Relaxed structures: Mg2HgZn2Te5

In Mg2HgZn2Te5, every Mg atom was replaced by Be or Cd. Each began in the structure of Mg2HgZn2Te5, and the atoms and the lattice relaxed within its symmetry.

Mg2HgZn2Te5 (I-4m2), relaxed in PBEsol (VASP):
{"group": "I-4m2", "cell": {"a": 4.445, "c": 31.737}, "sites": [["Hg", "2a", 0, 0, 0], ["Mg", "4e", 0, 0, 0.1977], ["Te", "2c", 0, 0.5, 0.25], ["Te", "4f", 0, 0.5, 0.0538], ["Te", "4f", 0, 0.5, 0.6452], ["Zn", "4e", 0, 0, 0.4007]]}

Mg2HgZn2Te5 (I-4m2), relaxed in AM05 (SIESTA):
{"group": "I-4m2", "cell": {"a": 4.505, "c": 32.107}, "sites": [["Hg", "2a", 0, 0, 0], ["Mg", "4e", 0, 0, 0.1981], ["Te", "2c", 0, 0.5, 0.25], ["Te", "4f", 0, 0.5, 0.0538], ["Te", "4f", 0, 0.5, 0.6461], ["Zn", "4e", 0, 0, 0.4]]}

Be2HgZn2Te5 (I-4m2), relaxed in r2SCAN (VASP):
{"group": "I-4m2", "cell": {"a": 4.232, "c": 30.606}, "sites": [["Be", "4e", 0, 0, 0.2058], ["Hg", "2a", 0, 0, 0], ["Te", "2c", 0, 0.5, 0.25], ["Te", "4f", 0, 0.5, 0.0602], ["Te", "4f", 0, 0.5, 0.6622], ["Zn", "4e", 0, 0, 0.3893]]}

Cd2HgZn2Te5 (I-4m2), relaxed in r2SCAN (VASP):
{"group": "I-4m2", "cell": {"a": 4.5, "c": 32.095}, "sites": [["Cd", "4e", 0, 0, 0.197], ["Hg", "2a", 0, 0, 0], ["Te", "2c", 0, 0.5, 0.25], ["Te", "4f", 0, 0.5, 0.0536], ["Te", "4f", 0, 0.5, 0.6438], ["Zn", "4e", 0, 0, 0.4014]]}

Cd2HgZn2Te5 (I-4m2), relaxed in AM05 (SIESTA):
{"group": "I-4m2", "cell": {"a": 4.522, "c": 32.176}, "sites": [["Cd", "4e", 0, 0, 0.1975], ["Hg", "2a", 0, 0, 0], ["Te", "2c", 0, 0.5, 0.25], ["Te", "4f", 0, 0.5, 0.0535], ["Te", "4f", 0, 0.5, 0.6447], ["Zn", "4e", 0, 0, 0.4008]]}

Cd2HgZn2Te5 (I-4m2), held on the lattice of Mg2HgZn2Te5, relaxed in PBEsol (VASP):
{"group": "I-4m2", "cell": {"a": 4.445, "c": 31.737}, "sites": [["Cd", "4e", 0, 0, 0.197], ["Hg", "2a", 0, 0, 0], ["Te", "2c", 0, 0.5, 0.25], ["Te", "4f", 0, 0.5, 0.0535], ["Te", "4f", 0, 0.5, 0.6438], ["Zn", "4e", 0, 0, 0.4015]]}

Cd2HgZn2Te5 (I-4m2), held on the lattice of Mg2HgZn2Te5, relaxed in r2SCAN (VASP):
{"group": "I-4m2", "cell": {"a": 4.475, "c": 31.879}, "sites": [["Cd", "4e", 0, 0, 0.1969], ["Hg", "2a", 0, 0, 0], ["Te", "2c", 0, 0.5, 0.25], ["Te", "4f", 0, 0.5, 0.0536], ["Te", "4f", 0, 0.5, 0.6436], ["Zn", "4e", 0, 0, 0.4015]]}
